Relaxed structures from a DFT study of the aqueous equilibrium [Hf(OH)2(H2O)6]²⁺ + H2O2 ⇌ [Hf(HO2)(OH)(H2O)5]²⁺ + 2 H2O; ligand, in any protonation state: peroxide

They can include metastable forms and fragments. Learned potentials proposed many of the starting structures.

A dissolved species (14 H, 1 Hf and 9 O atoms, charge +2, singlet), relaxed in B3LYP-D4 in a continuum of water:
24
pbc="F F F"
Hf -0.037 0.012 -0.066
O 0.176 3.074 0.126
O -0.297 1.897 0.815
O -0.781 -2.122 0.201
O -0.704 -0.224 2.18
O -0.705 0.439 -1.903
O 1.701 -0.763 1.201
O -2.363 0.051 0.029
O 1.771 1.224 -0.7
O 1.34 -1.331 -1.383
H -1.742 -2.263 0.207
H -0.385 -2.853 -0.301
H -1.396 -0.866 2.41
H -0.951 0.611 2.613
H -0.102 0.535 -2.654
H -0.545 3.273 -0.501
H 1.552 -0.734 2.161
H 2.596 -0.423 1.037
H -2.768 0.573 0.741
H -2.726 0.395 -0.805
H 1.488 2.169 -0.642
H 2.111 1.072 -1.597
H 1.825 -2.066 -0.973
H 0.942 -1.681 -2.197

A dissolved species (14 H, 1 Hf and 9 O atoms, charge +2, singlet), relaxed in B3LYP-D4 in a continuum of water:
24
pbc="F F F"
Hf -0.08 -0.145 0.055
O -1.156 -2.706 -1.064
O 0.068 -2.128 -0.553
O -1.982 -0.636 0.55
O -1.111 -0.157 -2.022
O 2.072 -0.933 0.387
O -0.035 -0.939 2.197
O -1.123 1.895 -0.17
O 1.303 0.889 -1.431
O 1.066 1.383 1.369
H -1.824 -2.34 -0.437
H -2.732 -0.214 0.108
H -1.379 -1.086 -2.186
H -0.561 0.101 -2.781
H 2.181 -1.898 0.438
H 2.573 -0.553 1.127
H 0.708 -0.799 2.806
H -0.856 -0.844 2.708
H -0.586 2.679 -0.375
H -1.882 1.923 -0.777
H 1.063 1.732 -1.85
H 2.257 0.92 -1.246
H 0.643 1.653 2.202
H 1.373 2.201 0.944

A dissolved species (14 H, 1 Hf and 9 O atoms, charge +2, singlet), relaxed in B3LYP-D4 in a continuum of water:
24
pbc="F F F"
Hf 0.138 -0.045 -0.064
O 1.783 -2.556 0.067
O 0.774 -1.907 -0.739
O -0.864 -0.581 -2.093
O 2.025 0.214 0.614
O -1.03 1.806 -0.808
O 0.009 -1.458 1.757
O -2.04 -0.41 0.517
O -0.197 1.245 1.827
O 1.36 0.858 -1.77
H -1.744 -0.215 -2.281
H -0.9 -1.526 -2.317
H 2.404 -1.816 0.256
H 2.199 0.208 1.566
H -0.555 2.51 -1.28
H -1.649 2.248 -0.204
H 0.667 -2.169 1.602
H 0.227 -1.057 2.614
H -2.75 -0.382 -0.145
H -2.208 -1.177 1.09
H -1.087 1.59 2.006
H 0.416 1.989 1.944
H 0.957 1.142 -2.607
H 2.065 1.488 -1.551

A dissolved species (12 H, 1 Hf and 8 O atoms, charge +2, singlet), relaxed in B3LYP-D4 in a continuum of water:
21
pbc="F F F"
Hf -0.181 -0.218 -0.609
O 2.192 1.758 0.811
O 2.059 0.513 0.111
O -1.875 -1.483 0.094
O -1.526 0.103 -2.037
O 0.598 -1.516 1.142
O 0.924 -1.472 -1.649
O 0.355 1.788 -1.444
O -0.61 1.099 1.2
H 1.359 1.8 1.331
H 2.419 -0.151 0.732
H -2.786 -1.308 -0.195
H -1.916 -1.897 0.973
H -2.145 -0.559 -2.375
H 0.61 -2.479 1.014
H 0.294 -1.362 2.053
H 1.725 -1.927 -1.354
H 0.892 2.442 -0.962
H -0.333 2.268 -1.934
H -1.141 1.903 1.065
H -0.914 0.698 2.033

A dissolved species with 12 outer waters (36 H, 1 Hf and 20 O atoms, charge +2, singlet), relaxed in B3LYP-D4 in a continuum of water:
57
pbc="F F F"
Hf 0.469 0.284 -0.225
O 2.408 0.908 0.092
O 1.959 1.212 -1.289
O 0.427 -1.424 -1.751
O 0.452 0.38 2.025
O 1.334 -1.661 0.621
O -1.631 -0.477 0.187
O -0.37 2.227 0.299
O -0.606 1.072 -2.125
H 0.355 -1.138 -2.695
H 1.238 -2 -1.732
H 0.562 1.197 2.574
H 0.05 -0.33 2.584
H 0.714 -2.393 0.899
H 1.887 -1.483 1.398
H -2.073 -0.31 1.065
H -1.835 -1.403 -0.097
H -0.51 2.931 -0.386
H -0.952 2.415 1.097
H -0.26 0.738 -2.986
H -1.595 0.966 -2.139
O 0.836 2.671 3.402
H 1.272 2.582 4.263
H 1.537 2.979 2.766
O 3.173 -0.243 -3.241
H 3.17 -1.157 -2.891
H 2.818 0.295 -2.486
O -0.415 -3.514 1.44
H -0.114 -4.426 1.571
H -1.017 -3.525 0.66
O 0.619 -0.223 -4.165
H 1.606 -0.222 -4.051
H 0.423 -0.533 -5.061
O -1.763 -2.954 -0.848
H -2.461 -3.302 -1.422
H -1.039 -2.641 -1.431
O -0.757 -1.62 3.414
H -0.46 -1.914 4.288
H -0.681 -2.398 2.813
O -2.724 0.039 2.573
H -3.645 -0.209 2.744
H -2.164 -0.598 3.078
O 2.595 3.247 1.433
H 2.56 2.393 0.92
H 3.526 3.364 1.673
O -1.808 2.678 2.453
H -1.014 2.754 3.021
H -2.167 1.778 2.623
O -0.575 3.883 -1.806
H -1.439 4.292 -1.969
H -0.603 3.03 -2.285
O 2.727 -2.815 -2.023
H 2.688 -3.624 -2.558
H 3.22 -3.061 -1.224
O -3.248 0.809 -1.769
H -3.727 0.183 -2.334
H -2.974 0.289 -0.987

A dissolved species with 12 outer waters (36 H, 1 Hf and 20 O atoms, charge +2, singlet), relaxed in B3LYP-D4 in a continuum of water:
57
pbc="F F F"
Hf 0.124 0.009 -0.482
O 1.731 1.256 -0.058
O 1.79 0.772 -1.453
O 0.734 -1.969 -1.547
O -0.484 0.715 1.617
O 1.179 -1.356 0.948
O -1.718 -1.172 -0.171
O -1.113 1.825 -0.709
O -0.696 -0.026 -2.622
H 0.455 -1.916 -2.477
H 1.733 -2.006 -1.577
H 0.297 0.779 2.213
H -1.09 0.068 2.062
H 0.677 -2.145 1.299
H 1.509 -0.88 1.752
H -2.1 -1.294 0.74
H -2.383 -1.338 -0.881
H -1.14 2.243 -1.606
H -1.035 2.572 -0.042
H -0.75 0.861 -3.06
H -1.581 -0.452 -2.732
O 3.951 1.118 1.447
H 4.519 0.369 1.211
H 3.223 1.117 0.773
O -3.096 -1.34 -2.478
H -3.219 -2.184 -2.942
H -3.924 -0.849 -2.606
O -0.82 3.93 0.87
H 0.135 4.074 0.652
H -0.836 3.716 1.816
O 3.355 -1.482 -1.554
H 3.819 -1.585 -2.399
H 3.007 -0.557 -1.556
O 1.728 3.954 -0.069
H 1.786 2.962 -0.03
H 2.495 4.284 0.422
O -2.057 -1.351 2.415
H -2.838 -1.461 3.011
H -1.506 -2.162 2.48
O 1.874 0.286 2.993
H 2.736 0.615 2.634
H 2.032 0.008 3.907
O -0.255 -3.396 1.933
H -0.425 -3.877 1.081
H 0.202 -4.023 2.514
O 1.784 3.141 -2.826
H 1.816 3.725 -2.042
H 1.85 2.242 -2.416
O -0.798 2.578 -3.269
H -1.295 3.103 -3.914
H 0.132 2.933 -3.234
O -4.215 -1.65 4.067
H -4.242 -0.987 4.775
H -5.067 -1.555 3.612
O -0.499 -4.346 -0.586
H -1.404 -4.355 -0.934
H -0.088 -3.542 -0.972

A dissolved species with 12 outer waters (34 H, 1 Hf and 19 O atoms, charge +2, singlet), relaxed in B3LYP-D4 in a continuum of water:
54
pbc="F F F"
Hf 0.381 1.305 -0.092
O -1.005 2.059 -1.458
O -1.544 2.414 -0.144
O -0.159 1.192 2.031
O 2.046 -0.002 0.542
O -0.797 -0.651 -0.115
O 1.515 2.883 0.211
O 1.29 0.728 -2
H -0.61 -1.269 0.637
H 2.076 -0.951 0.287
H 0.22 0.512 2.651
H 0.753 0.462 -2.794
H 2.088 3.051 0.995
H -2.335 1.779 -0.001
H -0.665 -1.211 -0.926
H -1.098 1.367 2.337
H 2.532 0.116 1.406
H 2.134 0.192 -2.043
O 0.807 -0.73 3.636
H 0.567 -1.493 3.053
H 0.372 -0.88 4.489
O 3.127 3.121 2.456
H 3.154 2.176 2.729
H 2.697 3.584 3.191
O -2.564 0.401 -2.994
H -2.073 0.996 -2.375
H -2.557 -0.462 -2.549
O 3.161 0.375 2.916
H 2.419 -0.072 3.393
H 3.971 -0.101 3.155
O 3.462 -0.8 -2.132
H 3.119 -1.55 -1.605
H 3.597 -1.158 -3.023
O -5.055 0.934 -1.817
H -4.296 0.776 -2.422
H -5.689 0.227 -2.015
O -2.666 1.607 2.797
H -3.139 1.219 2.03
H -2.919 1.065 3.56
O -0.173 -2.274 -2.184
H -0.78 -2.99 -2.425
H -0.093 -1.702 -2.982
O -3.378 0.657 0.3
H -2.789 -0.092 0.09
H -4.078 0.683 -0.403
O -0.119 -0.255 -4.048
H -1.054 0.042 -3.937
H 0.112 -0.139 -4.982
O 0.09 -2.483 1.698
H -0.402 -3.304 1.854
H 0.8 -2.708 1.053
O 1.914 -2.594 -0.425
H 1.221 -2.626 -1.128
H 2.412 -3.424 -0.479

A dissolved species with 12 outer waters (34 H, 1 Hf and 19 O atoms, charge +2, singlet), relaxed in B3LYP-D4 in a continuum of water:
54
pbc="F F F"
Hf 0.244 0.788 -0.787
O -1.052 1.54 -2.228
O -1.654 1.915 -0.948
O -0.348 0.824 1.322
O 1.909 -0.478 0.027
O -0.894 -1.162 -0.71
O 1.49 2.334 -0.609
O 1.079 -0.034 -2.647
H -0.52 -1.829 -0.079
H 1.626 -1.378 0.313
H 0.078 0.196 1.98
H 0.519 -0.728 -3.074
H 1.657 2.729 0.271
H -2.516 1.366 -0.889
H -0.964 -1.591 -1.6
H -1.328 0.851 1.551
H 2.421 -0.093 0.791
H 2.05 -0.296 -2.714
O 0.811 -0.815 3.053
H 1.725 -0.461 3.009
H 0.512 -0.74 3.993
O -2.549 0.206 -4.112
H -3.448 0.025 -3.797
H -2.138 0.756 -3.404
O 3.088 0.538 2.199
H 4.047 0.589 2.331
H 2.739 1.458 2.275
O 3.658 -0.47 -2.816
H 3.923 0.306 -2.255
H 3.957 -1.252 -2.328
O -3.84 0.579 -0.68
H -3.886 -0.308 -1.132
H -4.627 1.07 -0.963
O -0.033 -0.603 5.644
H -0.751 0.04 5.756
H -0.388 -1.431 6.004
O 4.101 1.772 -1.336
H 3.17 1.985 -1.076
H 4.553 1.586 -0.499
O -2.916 0.849 1.914
H -3.143 0.106 2.495
H -3.377 0.667 1.064
O -3.985 -1.798 -1.952
H -3.119 -2.051 -2.313
H -4.237 -2.533 -1.373
O -0.903 -1.786 -3.336
H -0.886 -2.596 -3.867
H -1.555 -1.168 -3.761
O 0.524 -2.612 1.057
H 0.658 -3.558 1.214
H 0.571 -2.156 1.932
O 1.626 2.846 2.155
H 0.753 2.411 2.171
H 1.566 3.596 2.766
